Relaxed structures from a DFT study of an O vacancy in a stack of amorphous SiO2 between Mo(110) electrodes with 1.8 more O per nm²

They can include metastable forms and reference structures, such as a clean host or a free molecule. Learned potentials proposed many of the starting structures, and made any amorphous part.

A periodic cell (Mo80O87Si42), relaxed in r2SCAN:
209
Lattice="10.3305 0 0 -0.961 10.8722 0 0.6395 -0.0669 28.3016" pbc="T T T"
Mo 0.251 2.42 0.021
Mo 7.99 3.08 0.044
Mo 5.331 3.788 0.032
Mo 2.748 4.328 0.007
Mo 5.151 6.428 0.007
Mo 2.5 7.229 0.003
Mo -0.113 7.727 0.049
Mo 7.431 8.536 0.006
Mo -0.429 10.687 0.025
Mo 8.175 0.446 0.093
Mo 2.974 1.745 0.053
Mo 7.735 5.853 0.104
Mo 2.127 9.843 0.097
Mo 4.403 -0.006 2.141
Mo 3.882 5.465 2.149
Mo 8.705 9.513 2.149
Mo 1.703 0.716 2.242
Mo 9.391 1.371 2.2
Mo 6.745 2.091 2.204
Mo 4.15 2.732 2.206
Mo 1.468 3.434 2.182
Mo 9.161 4.097 2.215
Mo 6.529 4.784 2.205
Mo 1.242 6.135 2.2
Mo 8.94 6.801 2.177
Mo 6.256 7.516 2.158
Mo 3.654 8.169 2.199
Mo 1.009 8.87 2.194
Mo 6.04 10.245 2.16
Mo 8.204 0.366 4.412
Mo 5.567 1.038 4.42
Mo 2.914 1.708 4.423
Mo 7.975 3.074 4.428
Mo 5.316 3.76 4.44
Mo 2.679 4.431 4.418
Mo 0.037 5.13 4.449
Mo 7.721 5.799 4.421
Mo 5.07 6.476 4.416
Mo 2.445 7.151 4.411
Mo -0.204 7.837 4.417
Mo 7.482 8.521 4.401
Mo 4.841 9.191 4.405
Mo 2.198 9.874 4.428
Mo -0.452 10.572 4.434
Mo 0.263 2.42 4.457
Mo 4.381 0.017 6.6
Mo 6.51 4.754 6.637
Mo 6.284 7.51 6.601
Mo 1.014 8.86 6.619
Mo 6.052 10.195 6.643
Mo 1.69 0.722 6.681
Mo 9.394 1.392 6.711
Mo 6.746 2.06 6.683
Mo 4.094 2.74 6.68
Mo 1.462 3.418 6.667
Mo 9.142 4.115 6.69
Mo 3.845 5.47 6.655
Mo 1.227 6.129 6.694
Mo 8.902 6.846 6.653
Mo 3.64 8.155 6.66
Mo 8.689 9.55 6.677
Mo 5.142 6.447 8.733
Mo 2.186 9.88 8.746
Mo 8.246 0.449 8.836
Mo 5.589 0.984 8.75
Mo 2.971 1.616 8.765
Mo -0.03 5.08 8.803
Mo 7.697 5.909 8.766
Mo -0.247 7.875 8.83
Mo 4.838 9.257 8.752
Mo 0.179 2.534 8.92
Mo 7.845 3.069 8.893
Mo 5.229 3.906 8.928
Mo 2.598 4.334 8.939
Mo 2.487 7.256 8.926
Mo 7.36 8.559 8.948
Mo -0.403 10.387 8.888
O 1.858 2.7 10.021
O 9.329 6.277 10.295
O 9.825 0.682 10.368
O 4.103 6.93 10.511
O 6.439 3.191 10.57
Si 1.182 8.76 10.814
Si 4.24 5.32 10.904
O 7.032 8.47 10.873
O 2.662 4.994 11.337
Si 9.766 6.534 11.876
O 0.641 7.62 11.877
O 1.717 9.869 11.896
Si 9.772 0.6 12.013
Si 6.498 3.916 12.034
O 5.254 4.953 12.168
O 8.071 4.436 12.276
O 0.202 5.177 12.412
Si 7.573 8.591 12.38
O 8.874 1.827 12.544
O 8.353 10.015 12.507
O 0.884 0.842 12.635
Si 1.749 4.72 12.649
O 8.54 7.284 12.664
O 4.013 9.894 13.034
O 1.924 3.171 13.059
O 6.685 2.892 13.322
Si 8.329 3.137 13.31
Si 2.428 10.125 13.309
O 6.379 8.687 13.481
Si 1.743 1.691 13.681
O 3.084 0.785 13.831
O 2.357 5.593 13.849
Si 5.1 9.414 14.141
O 1.967 9.079 14.482
O 9.2 3.455 14.634
O 5.441 10.788 14.937
O 0.981 1.918 15.108
O 4.373 8.364 15.144
Si 2.346 5.345 15.445
O 5.351 2.438 15.525
Si 0.078 3.14 15.717
Si 2.831 8.344 15.659
O 3.721 4.574 15.816
O 1.035 4.458 15.879
Si 6.206 1.121 15.972
O 2.314 6.85 16.04
O 7.703 1.573 16.351
Si 4.838 3.637 16.489
O 6.155 4.462 17.034
O 2.709 9.219 17.011
O 9.789 2.693 17.168
O 5.477 0.635 17.339
O 5.004 6.761 17.532
Si 8.672 1.577 17.632
O 9.339 0.125 17.837
O 4.14 2.939 17.774
O 0.264 9.693 17.806
Si 6.152 5.687 18.094
Si 1.82 9.93 18.137
O 3.079 0.639 18.308
Si 4.461 1.457 18.316
O 7.661 6.194 18.477
Si 9.3 10.022 18.715
O 7.807 1.807 19.009
Si 4.191 6.641 18.974
O 8.534 8.632 19.041
O 2.598 6.309 19.07
O 5.231 5.437 19.46
Si 8.594 7.077 19.535
O -0.129 6.659 19.567
O 2.157 9.295 19.564
O 5.225 1.585 19.739
O 4.553 8.014 19.706
Si 6.749 1.127 20.064
O 5.774 10.371 20.055
O 9.778 10.781 20.076
Si 1.378 6.381 20.184
Si 5.121 9.07 20.768
O 1.306 4.992 20.988
Si 2.268 9.033 21.143
O 1.854 7.474 21.288
O 7.136 1.604 21.552
Si 7.418 7.146 21.636
O 6.315 8.367 21.594
O 3.778 9.408 21.646
Si -0.235 10.654 21.662
O 1.155 9.881 21.926
O 6.625 5.818 22.11
O 8.791 9.907 22.268
O 0.932 1.181 22.422
Si 1.249 4.45 22.504
O 10.209 3.563 22.617
O 2.493 3.406 22.751
O 8.368 7.492 22.922
Si 7.408 1.539 23.128
O 4.908 4.275 23.164
Si 10.335 2.118 23.346
O 8.957 1.291 23.479
Si 5.855 5.532 23.498
Si 8.444 8.979 23.541
O 1.333 5.588 23.636
O 7.132 2.981 23.757
O 6.515 0.437 23.893
Si 3.651 3.557 23.861
O 4.949 6.753 24.02
O 7.116 9.312 24.412
O 9.731 9.101 24.526
O 4.115 2.226 24.672
O 6.905 5.267 24.736
O 0.54 2.433 24.849
O 4.42 9.126 24.764
Si 5.742 10.059 24.901
O 3.144 4.513 25.062
Si 7.24 3.747 25.154
Si 1.941 5.605 25.214
O 2.582 7.154 25.159
Si 4.152 7.579 25.152
O 8.645 3.491 25.925
O 0.494 4.958 25.883
O 6.049 3.193 26.132
Si 10.342 3.344 26.118
Si 9.831 9.017 26.106
Si 4.552 2.347 26.268
O 5.825 10.466 26.48
O 4.749 7.399 26.698
O 9.338 7.59 26.753
O 0.963 9.307 26.776
O 8.863 10.087 26.914
O 2.42 5.614 27.085
Mo 5.503 9.088 28.132
Mo 6.163 0.858 28.221
Mo 0.724 5.041 28.213

A periodic cell (Mo80O87Si42), relaxed in HSE06:
209
Lattice="10.3305 0 0 -0.961 10.8722 0 0.6395 -0.0669 28.3016" pbc="T T T"
Mo 0.257 2.433 0.038
Mo -0.415 10.65 0.041
Mo 8.188 0.436 0.14
Mo 2.996 1.759 0.098
Mo 8.023 3.106 0.075
Mo 5.367 3.783 0.089
Mo 2.78 4.311 0.091
Mo 7.779 5.889 0.108
Mo 5.149 6.446 0.074
Mo 2.484 7.188 0.062
Mo -0.042 7.796 0.106
Mo 7.401 8.556 0.075
Mo 2.145 9.873 0.205
Mo 9.401 1.372 2.194
Mo 6.758 2.09 2.223
Mo 4.173 2.721 2.237
Mo 1.474 3.422 2.203
Mo 9.167 4.098 2.221
Mo 6.544 4.779 2.227
Mo 3.899 5.461 2.179
Mo 1.247 6.123 2.236
Mo 8.935 6.795 2.189
Mo 6.259 7.506 2.183
Mo 3.655 8.158 2.227
Mo 1.009 8.862 2.225
Mo 8.708 9.52 2.175
Mo 6.052 10.25 2.197
Mo 3.454 10.855 2.154
Mo 1.695 0.717 2.255
Mo 8.211 0.367 4.414
Mo 5.585 1.042 4.435
Mo 2.927 1.702 4.418
Mo 7.994 3.073 4.424
Mo 5.329 3.762 4.433
Mo 2.691 4.428 4.424
Mo 0.043 5.134 4.448
Mo 7.73 5.797 4.425
Mo 5.075 6.481 4.431
Mo 2.455 7.15 4.421
Mo -0.198 7.838 4.426
Mo 7.489 8.52 4.414
Mo 4.848 9.193 4.408
Mo 2.209 9.876 4.439
Mo -0.449 10.575 4.431
Mo 0.266 2.425 4.456
Mo 4.388 0.018 6.583
Mo 1.472 3.42 6.648
Mo 6.524 4.748 6.629
Mo 3.855 5.464 6.63
Mo 8.905 6.846 6.645
Mo 6.282 7.505 6.582
Mo 1.011 8.86 6.603
Mo 6.062 10.185 6.647
Mo 1.695 0.724 6.661
Mo 9.404 1.396 6.697
Mo 6.741 2.06 6.664
Mo 4.094 2.734 6.666
Mo 9.145 4.114 6.686
Mo 1.233 6.126 6.684
Mo 3.642 8.155 6.658
Mo 8.687 9.552 6.664
Mo 5.573 0.962 8.688
Mo 2.966 1.619 8.717
Mo 7.698 5.951 8.719
Mo 5.132 6.431 8.693
Mo 4.831 9.256 8.713
Mo 2.17 9.859 8.696
Mo 8.248 0.506 8.793
Mo -0.028 5.09 8.768
Mo -0.248 7.9 8.781
Mo 0.194 2.556 8.87
Mo 7.861 3.011 8.889
Mo 5.228 3.92 8.899
Mo 2.623 4.322 8.9
Mo 2.506 7.256 8.873
Mo 7.369 8.513 8.931
Mo -0.399 10.39 8.856
O 1.864 2.716 9.958
O 9.332 6.286 10.241
O 9.82 0.684 10.334
O 4.076 6.919 10.45
O 6.505 3.297 10.523
O 7.021 8.541 10.828
Si 1.198 8.855 10.776
Si 4.232 5.318 10.867
O 2.664 4.979 11.317
Si 9.768 6.589 11.814
O 0.638 7.671 11.774
O 1.72 9.898 11.917
Si 9.75 0.643 11.98
Si 6.517 3.978 12.006
O 5.253 4.986 12.132
O 8.069 4.515 12.306
Si 7.546 8.643 12.344
O 0.207 5.248 12.378
O 8.912 1.926 12.479
O 8.259 10.093 12.496
O 0.854 0.821 12.641
Si 1.732 4.731 12.618
O 8.548 7.358 12.595
O 1.841 3.176 13.021
O 4.003 9.953 13.067
O 6.691 2.918 13.265
Si 8.328 3.187 13.294
Si 2.416 10.164 13.328
O 6.347 8.687 13.444
Si 1.697 1.704 13.67
O 3.048 0.82 13.84
O 2.356 5.568 13.833
Si 5.099 9.437 14.142
O 1.96 9.112 14.496
O 9.168 3.468 14.647
O 5.488 10.791 14.946
O 0.945 1.935 15.099
O 4.363 8.397 15.147
Si 2.345 5.336 15.427
O 5.398 2.439 15.522
Si 10.386 3.154 15.722
Si 2.822 8.354 15.656
O 3.717 4.559 15.799
O 1.027 4.464 15.874
Si 6.23 1.113 15.987
O 2.321 6.848 16.002
O 7.717 1.546 16.41
Si 4.846 3.635 16.469
O 6.152 4.469 17.019
O 2.679 9.193 17.029
O 9.783 2.708 17.183
O 5.464 0.625 17.328
O 5.035 6.782 17.484
Si 8.679 1.594 17.69
O 4.143 2.933 17.746
O 0.253 9.707 17.85
O 9.354 0.156 17.946
Si 6.168 5.707 18.058
Si 1.812 9.931 18.153
O 3.078 0.639 18.3
Si 4.457 1.458 18.3
O 7.681 6.199 18.436
Si 9.311 10.023 18.789
Si 4.21 6.687 18.915
O 2.621 6.334 18.998
O 7.801 1.843 19.059
O 8.555 8.62 19.087
O 5.247 5.496 19.427
O -0.119 6.618 19.547
Si 8.609 7.049 19.52
O 4.551 8.077 19.62
O 2.145 9.319 19.588
O 5.21 1.602 19.724
Si 6.726 1.164 20.097
Si 1.407 6.346 20.117
O 5.768 10.41 20.096
O 9.797 10.739 20.168
Si 5.122 9.073 20.736
O 1.386 4.923 20.869
Si 2.277 8.986 21.147
O 1.877 7.42 21.238
O 6.32 8.337 21.518
O 7.047 1.651 21.596
Si 7.391 7.098 21.601
O 3.788 9.349 21.645
Si -0.206 10.588 21.751
O 1.173 9.79 21.984
O 6.555 5.807 22.098
Si 1.296 4.369 22.376
O 8.82 9.851 22.355
O 0.987 1.093 22.544
O 10.27 3.475 22.479
O 2.548 3.368 22.711
O 8.32 7.432 22.899
Si 7.385 1.531 23.157
O 4.928 4.246 23.221
Si 10.335 2.096 23.333
O 8.951 1.281 23.404
Si 5.854 5.523 23.521
O 1.301 5.552 23.476
Si 8.397 8.89 23.572
O 6.518 0.401 23.911
O 7.149 2.938 23.864
Si 3.654 3.53 23.877
O 4.933 6.71 24.095
O 7.061 9.247 24.415
O 9.643 8.91 24.607
O 4.119 2.235 24.734
O 6.954 5.281 24.712
O 0.462 2.516 24.831
O 4.378 9.087 24.782
Si 5.705 10.018 24.919
O 3.062 4.503 25.021
Si 1.87 5.594 25.026
Si 7.244 3.78 25.213
O 2.541 7.097 25.151
Si 4.114 7.548 25.199
O 0.521 5.031 25.845
O 8.645 3.578 26.009
Si 10.352 3.417 26.141
O 6.022 3.299 26.184
Si 9.739 8.902 26.182
Si 4.569 2.369 26.328
O 5.787 10.417 26.495
O 4.679 7.413 26.763
O 0.883 9.2 26.79
O 9.246 7.503 26.906
O 8.822 10.024 26.973
O 2.492 5.554 27.218
Mo 5.548 9.089 28.156
Mo 6.175 0.847 28.262
Mo 0.791 5.067 28.267

A periodic cell (Mo80O87Si42), relaxed in HSE06:
209
Lattice="10.3305 0 0 -0.961 10.8722 0 0.6395 -0.0669 28.3016" pbc="T T T"
Mo 0.258 2.414 0.034
Mo 2.76 4.326 0.047
Mo 5.155 6.436 0.048
Mo 2.493 7.194 0.02
Mo 7.416 8.55 0.043
Mo -0.408 10.653 0.029
Mo 8.191 0.425 0.121
Mo 2.997 1.767 0.075
Mo 8.014 3.09 0.06
Mo 5.36 3.783 0.064
Mo 7.772 5.87 0.104
Mo -0.059 7.76 0.084
Mo 2.143 9.855 0.172
Mo 3.895 5.458 2.143
Mo 3.457 10.852 2.129
Mo 1.702 0.709 2.238
Mo 9.404 1.365 2.18
Mo 6.759 2.083 2.201
Mo 4.171 2.724 2.207
Mo 1.476 3.426 2.174
Mo 9.17 4.089 2.203
Mo 6.545 4.774 2.204
Mo 1.255 6.124 2.202
Mo 8.944 6.786 2.169
Mo 6.264 7.502 2.16
Mo 3.663 8.157 2.199
Mo 1.016 8.857 2.198
Mo 8.713 9.509 2.153
Mo 6.058 10.245 2.175
Mo 8.214 0.359 4.392
Mo 5.586 1.036 4.41
Mo 2.929 1.7 4.396
Mo 0.27 2.419 4.435
Mo 7.996 3.068 4.404
Mo 5.329 3.759 4.409
Mo 2.693 4.426 4.397
Mo 0.048 5.128 4.425
Mo 7.735 5.79 4.401
Mo 5.081 6.475 4.407
Mo 2.458 7.144 4.389
Mo -0.193 7.832 4.402
Mo 7.495 8.514 4.391
Mo 4.849 9.187 4.383
Mo 2.212 9.87 4.414
Mo -0.442 10.569 4.409
Mo 4.391 0.013 6.562
Mo 1.7 0.718 6.638
Mo 6.745 2.054 6.638
Mo 4.098 2.731 6.642
Mo 1.476 3.416 6.627
Mo 6.53 4.742 6.609
Mo 3.856 5.463 6.604
Mo 8.91 6.841 6.622
Mo 6.285 7.498 6.552
Mo 3.65 8.153 6.63
Mo 1.021 8.856 6.577
Mo 6.072 10.18 6.63
Mo 9.41 1.394 6.673
Mo 9.149 4.111 6.661
Mo 1.239 6.121 6.658
Mo 8.694 9.545 6.651
Mo 5.574 0.955 8.665
Mo 2.97 1.616 8.695
Mo -0.019 5.086 8.746
Mo 7.706 5.959 8.693
Mo 5.137 6.431 8.669
Mo 4.834 9.241 8.683
Mo 2.172 9.864 8.675
Mo 8.245 0.519 8.78
Mo 0.205 2.558 8.839
Mo -0.229 7.887 8.768
Mo -0.386 10.378 8.834
Mo 7.868 2.987 8.867
Mo 5.229 3.918 8.874
Mo 2.636 4.326 8.877
Mo 2.508 7.256 8.852
Mo 7.373 8.497 8.916
O 1.869 2.718 9.934
O 9.345 6.281 10.221
O 9.812 0.635 10.318
O 4.095 6.923 10.429
O 6.51 3.294 10.491
Si 4.252 5.321 10.845
O 7.068 8.562 10.814
Si 1.214 8.806 10.759
O 2.685 4.978 11.293
Si 9.778 6.561 11.8
O 0.643 7.65 11.782
O 1.742 9.87 11.88
Si 9.769 0.615 11.963
Si 6.533 3.969 11.977
O 5.278 4.987 12.106
O 8.094 4.485 12.267
O 0.225 5.216 12.346
Si 7.578 8.628 12.337
O 8.91 1.88 12.469
O 8.321 10.06 12.515
O 0.886 0.838 12.579
Si 1.757 4.723 12.596
O 8.552 7.321 12.582
O 1.893 3.171 13.003
O 4.02 9.929 13.035
O 6.7 2.91 13.236
Si 8.341 3.161 13.265
Si 2.432 10.139 13.295
O 6.365 8.677 13.421
Si 1.726 1.694 13.633
O 3.067 0.795 13.805
O 2.367 5.572 13.808
Si 5.112 9.421 14.117
O 1.98 9.09 14.467
O 9.186 3.452 14.612
O 5.492 10.78 14.918
O 0.961 1.918 15.057
O 4.382 8.377 15.122
Si 2.36 5.328 15.401
O 5.42 2.441 15.497
Si 2.84 8.34 15.633
Si 0.074 3.137 15.686
O 1.045 4.447 15.84
O 3.734 4.554 15.768
Si 6.244 1.108 15.955
O 2.334 6.837 15.988
O 7.736 1.532 16.369
Si 4.868 3.638 16.443
O 6.167 4.484 16.99
O 2.702 9.191 16.998
O 9.802 2.691 17.146
O 5.482 0.623 17.299
O 5.024 6.777 17.522
Si 8.701 1.572 17.648
O 4.171 2.938 17.724
O 9.388 0.136 17.884
O 0.287 9.668 17.851
Si 6.168 5.696 18.063
Si 1.845 9.932 18.128
O 3.083 0.65 18.239
Si 4.471 1.456 18.267
O 7.677 6.195 18.451
Si 9.328 10.011 18.755
O 7.821 1.806 19.017
Si 4.213 6.642 18.959
O 2.62 6.312 19.056
O 8.56 8.619 19.063
O 5.25 5.433 19.424
Si 8.612 7.055 19.522
O -0.117 6.62 19.557
O 2.239 9.364 19.566
O 5.225 1.581 19.693
O 4.578 8.004 19.705
Si 6.742 1.136 20.058
O 5.776 10.382 20.059
O 9.799 10.753 20.124
Si 1.398 6.375 20.167
Si 5.146 9.065 20.758
O 1.367 4.999 20.992
Si 2.307 9.044 21.134
O 1.848 7.498 21.243
O 7.075 1.625 21.556
Si 7.422 7.123 21.616
O 6.359 8.371 21.559
O 3.815 9.376 21.659
Si -0.191 10.64 21.705
O 1.213 9.89 21.942
O 6.595 5.825 22.106
O 8.861 9.88 22.334
O 0.973 1.169 22.459
Si 1.297 4.442 22.501
O 10.258 3.558 22.582
O 2.536 3.398 22.758
O 8.369 7.459 22.902
Si 7.399 1.533 23.121
O 4.936 4.266 23.203
Si 10.344 2.123 23.329
O 8.963 1.302 23.391
Si 5.88 5.526 23.519
O 1.363 5.568 23.645
Si 8.449 8.925 23.559
O 7.136 2.943 23.816
O 6.543 0.406 23.89
Si 3.678 3.538 23.883
O 4.982 6.729 24.093
O 7.118 9.279 24.413
O 9.702 8.966 24.585
O 4.144 2.213 24.699
O 6.968 5.26 24.718
O 0.494 2.445 24.846
O 4.43 9.106 24.777
Si 5.753 10.039 24.909
O 3.15 4.48 25.082
Si 7.248 3.747 25.187
Si 1.959 5.579 25.223
O 2.606 7.122 25.19
Si 4.165 7.57 25.192
O 0.511 4.959 25.903
O 8.644 3.498 25.978
Si 10.345 3.346 26.137
O 6.031 3.26 26.163
Si 9.784 8.925 26.16
Si 4.568 2.351 26.297
O 5.828 10.442 26.487
O 4.74 7.433 26.758
O 0.921 9.217 26.796
O 9.284 7.521 26.861
O 8.852 10.03 26.96
O 2.447 5.578 27.11
Mo 5.557 9.085 28.139
Mo 6.179 0.841 28.247
Mo 0.761 5.038 28.219
